Relaxed structures: Pbcn W2C(010) on Pnma Sr2Si(100)

2 cells of W2C(010) on 1 of Sr2Si(100), with [001] along [010]; the film is strained by +1.6% and −1.4% in the plane and −0.2% along its normal. The learned potential PET-MAD placed the film on the substrate, for up to three pairs of terminations. DFT then relaxed up to 6 Å on each side of the interface, with the rest of the substrate held and the rest of the film rigid, and the same atoms of each slab alone.

The interface (16 C, 12 Si, 24 Sr and 32 W atoms), relaxed in r2SCAN+rVV10:
84
Lattice="5.1204 0 0 0 9.5599 0 0 0 48" pbc="T T F"
Sr 1.281 7.679 6.504
Sr 1.278 3.753 6.997
Si 3.845 5.834 7.767
Si 1.282 0.947 8.19
Sr 3.843 8.96 8.846
Sr 3.846 3.102 9.828
Sr 1.287 6.441 10.172
Sr 1.279 0.728 11.341
Si 3.84 8.579 12.049
Si 1.28 3.799 12.106
Sr 3.84 5.524 12.871
Sr 3.84 1.676 13.946
Sr 1.28 7.883 14.255
Sr 1.28 4.036 15.33
Si 3.84 5.761 16.095
Si 1.28 0.981 16.152
Sr 3.84 8.816 16.916
Sr 3.84 3.103 17.991
Sr 1.28 6.456 18.301
Sr 1.28 0.744 19.375
Si 3.84 8.579 20.14
Si 1.28 3.799 20.197
Sr 3.84 5.524 20.962
Sr 3.84 1.676 22.036
Sr 1.28 7.883 22.346
Sr 1.28 4.036 23.421
Si 1.28 0.981 24.242
Si 3.84 5.761 24.186
Sr 3.819 8.815 25.001
Sr 3.908 2.657 25.889
Sr 1.206 6.599 26.398
Si 3.688 8.67 27.957
Sr 3.599 6.018 29.436
Sr 1.125 8.999 29.48
Sr 3.419 1.965 29.578
Si 0.966 4.05 30.483
C 2.345 0.58 31.572
C 2.353 5.237 31.616
W 3.928 8.848 31.815
W 0.767 1.83 31.905
W 0.768 6.526 31.919
W 3.981 4.052 32.012
C 4.91 0.491 33.144
W 1.499 8.829 33.121
W 3.229 1.765 33.198
W 3.2 6.583 33.151
W 1.514 4.075 33.281
C 4.918 5.34 33.258
C 2.36 7.711 34.725
W 0.641 1.639 34.763
C 2.363 2.88 34.763
W 4.053 4.17 34.828
W 0.674 6.452 34.804
W 4.077 8.931 34.758
W 3.207 1.669 36.25
C 4.918 2.893 36.226
C 4.921 7.699 36.23
W 1.514 8.929 36.244
W 1.515 4.131 36.27
W 3.199 6.474 36.259
C 2.36 0.523 37.8
W 0.65 1.758 37.787
W 4.07 4.067 37.783
C 2.36 5.303 37.8
W 0.65 6.538 37.787
W 4.07 8.847 37.783
C 4.921 0.521 39.264
W 3.2 1.759 39.268
W 1.52 4.063 39.266
C 4.921 5.301 39.264
W 3.2 6.539 39.268
W 1.52 8.843 39.266
W 0.681 1.627 40.849
W 4.045 4.194 40.847
W 0.681 6.407 40.849
W 4.045 8.974 40.847
C 2.362 2.913 40.851
C 2.362 7.693 40.851
W 3.38 1.629 42.067
W 1.349 4.194 42.07
W 3.38 6.409 42.067
W 1.349 8.974 42.07
C 4.92 2.915 42.415
C 4.92 7.695 42.415

The slab of Pnma Sr2Si(100) alone (12 Si and 24 Sr atoms), relaxed in r2SCAN+rVV10:
36
Lattice="5.1204 0 0 0 9.5599 0 0 0 38.4" pbc="T T F"
Sr 1.281 7.679 7.558
Sr 1.278 3.753 8.051
Si 3.845 5.834 8.821
Si 1.282 0.947 9.244
Sr 3.843 8.96 9.901
Sr 3.846 3.102 10.882
Sr 1.287 6.441 11.226
Sr 1.279 0.728 12.396
Si 3.84 8.579 13.104
Si 1.28 3.799 13.161
Sr 3.84 5.524 13.926
Sr 3.84 1.676 15
Sr 1.28 7.883 15.31
Sr 1.28 4.036 16.385
Si 3.84 5.761 17.149
Si 1.28 0.981 17.206
Sr 3.84 8.816 17.971
Sr 3.84 3.103 19.046
Sr 1.28 6.456 19.355
Sr 1.28 0.744 20.43
Si 3.84 8.579 21.195
Si 1.28 3.799 21.251
Sr 3.84 5.524 22.016
Sr 3.84 1.676 23.091
Sr 1.28 7.883 23.401
Sr 1.28 4.036 24.475
Si 3.84 5.761 25.24
Si 1.28 0.981 25.297
Sr 3.84 8.802 26.022
Sr 3.842 3.105 27.151
Sr 1.28 6.442 27.573
Sr 1.278 0.594 28.511
Si 3.838 8.604 29.148
Si 1.278 3.711 29.6
Sr 3.838 5.796 30.404
Sr 3.837 1.872 30.845

The strained slab of Pbcn W2C(010) alone (16 C and 32 W atoms), relaxed in r2SCAN+rVV10:
48
Lattice="5.1204 0 0 0 9.5599 0 0 0 24" pbc="T T F"
C 2.351 0.697 6.607
C 2.351 5.477 6.607
W 0.802 1.976 6.95
W 3.9 4.198 6.95
W 0.802 6.756 6.95
W 3.9 8.978 6.95
C 4.911 0.697 8.152
W 3.223 1.978 8.15
W 1.478 4.196 8.15
C 4.911 5.477 8.152
W 3.223 6.758 8.15
W 1.478 8.976 8.15
C 2.35 3.087 9.725
C 2.35 7.867 9.725
W 0.624 1.826 9.76
W 4.077 4.348 9.76
W 0.624 6.606 9.76
W 4.077 9.128 9.76
W 3.188 1.862 11.24
C 4.911 3.086 11.214
W 1.514 4.312 11.241
W 3.188 6.642 11.24
C 4.911 7.866 11.214
W 1.514 9.092 11.241
C 2.35 0.698 12.781
W 0.64 1.933 12.768
W 4.06 4.242 12.764
C 2.35 5.478 12.781
W 0.64 6.713 12.768
W 4.06 9.022 12.764
C 4.911 0.696 14.245
W 3.191 1.934 14.249
W 1.51 4.238 14.247
C 4.911 5.476 14.245
W 3.191 6.714 14.249
W 1.51 9.018 14.247
W 0.671 1.802 15.83
C 2.353 3.088 15.832
W 4.035 4.369 15.828
W 0.671 6.582 15.83
C 2.353 7.868 15.832
W 4.035 9.149 15.828
W 3.37 1.804 17.048
W 3.37 6.584 17.048
W 1.339 4.37 17.051
W 1.339 9.149 17.051
C 4.91 3.09 17.395
C 4.91 7.87 17.395

The interface (16 C, 12 Si, 24 Sr and 32 W atoms), relaxed in r2SCAN+rVV10:
84
Lattice="5.1204 0 0 0 9.5599 0 0 0 48" pbc="T T F"
Sr 1.281 7.679 6.518
Sr 1.278 3.753 7.011
Si 3.845 5.834 7.781
Si 1.282 0.947 8.204
Sr 3.843 8.96 8.861
Sr 3.846 3.102 9.842
Sr 1.287 6.441 10.186
Sr 1.279 0.728 11.356
Si 1.28 3.799 12.121
Si 3.84 8.579 12.064
Sr 3.84 5.524 12.886
Sr 3.84 1.676 13.96
Sr 1.28 7.883 14.27
Sr 1.28 4.036 15.345
Si 3.84 5.761 16.109
Si 1.28 0.981 16.166
Sr 3.84 8.816 16.931
Sr 3.84 3.103 18.006
Sr 1.28 6.456 18.315
Sr 1.28 0.744 19.39
Si 1.28 3.799 20.212
Si 3.84 8.579 20.155
Sr 3.84 5.524 20.976
Sr 3.84 1.676 22.051
Sr 1.28 7.883 22.361
Sr 1.28 4.036 23.435
Si 3.84 5.761 24.2
Si 1.28 0.981 24.257
Sr 3.784 8.774 25.261
Sr 4.009 2.905 25.779
Sr 0.794 6.207 26.509
Si 4.219 8.217 28.387
Sr 1.505 9.521 28.518
Si 0.477 3.795 28.644
Sr 3.374 2.075 28.877
Sr 2.779 5.752 29.094
C 2.416 8.079 30.67
C 2.6 3.474 30.805
W 0.633 7.176 30.831
W 0.872 2.353 30.945
W 4.162 9.16 30.878
W 4.406 4.374 31.017
C 5.069 0.97 32.256
C 5.115 5.826 32.319
W 1.65 9.332 32.283
W 3.396 2.2 32.377
W 1.727 4.584 32.412
W 3.342 6.995 32.354
C 2.517 0.972 33.841
W 0.826 7.032 33.822
W 4.239 9.337 33.834
W 0.804 2.19 33.858
W 4.261 4.569 33.862
C 2.542 5.807 33.891
W 3.388 2.164 35.358
C 5.094 3.381 35.402
W 1.675 4.606 35.372
W 3.399 6.958 35.385
C 5.095 8.174 35.402
W 1.661 9.399 35.374
W 0.83 2.156 36.891
C 2.533 3.391 36.857
W 4.235 4.626 36.889
W 0.83 6.936 36.891
C 2.533 8.171 36.857
W 4.235 9.405 36.889
C 5.092 1.002 38.413
W 3.384 2.224 38.396
W 1.679 4.556 38.393
C 5.092 5.782 38.413
W 3.384 7.004 38.396
W 1.679 9.336 38.393
C 2.531 0.998 39.921
W 0.839 2.219 39.911
W 4.228 4.563 39.911
C 2.531 5.778 39.921
W 0.839 6.998 39.911
W 4.228 9.342 39.911
W 3.417 2.383 41.251
W 1.65 4.399 41.251
W 3.417 7.163 41.251
W 1.65 9.179 41.251
C 5.092 3.392 41.546
C 5.092 8.172 41.546

The strained slab of Pbcn W2C(010) alone (16 C and 32 W atoms), relaxed in r2SCAN+rVV10:
48
Lattice="5.1204 0 0 0 9.5599 0 0 0 24" pbc="T T F"
C 2.53 3.402 6.544
C 2.53 8.182 6.544
W 0.822 2.441 6.826
W 4.237 4.363 6.827
W 0.822 7.221 6.826
W 4.238 9.144 6.827
C 5.09 1.013 8.14
C 5.09 5.793 8.14
W 3.409 2.257 8.251
W 1.65 4.547 8.251
W 3.409 7.037 8.251
W 1.65 9.328 8.25
C 2.53 1.012 9.712
W 0.83 2.231 9.706
W 4.229 4.574 9.706
C 2.53 5.792 9.712
W 0.83 7.011 9.706
W 4.229 9.353 9.706
W 3.388 2.185 11.236
W 1.671 4.62 11.234
W 3.388 6.965 11.235
W 1.671 9.4 11.235
C 5.09 3.402 11.265
C 5.09 8.182 11.265
C 2.53 3.403 12.725
C 2.53 8.183 12.725
W 0.827 2.168 12.759
W 4.233 4.637 12.756
W 0.827 6.948 12.759
W 4.233 9.417 12.756
C 5.089 1.013 14.28
W 3.381 2.235 14.263
W 1.676 4.567 14.26
C 5.089 5.793 14.28
W 3.381 7.015 14.263
W 1.676 9.347 14.26
C 2.528 1.01 15.789
W 0.836 2.23 15.779
W 4.225 4.574 15.779
C 2.528 5.79 15.789
W 0.836 7.01 15.779
W 4.225 9.354 15.779
W 3.414 2.394 17.118
W 1.648 4.41 17.119
W 3.414 7.174 17.118
W 1.648 9.19 17.119
C 5.09 3.403 17.414
C 5.09 8.183 17.414
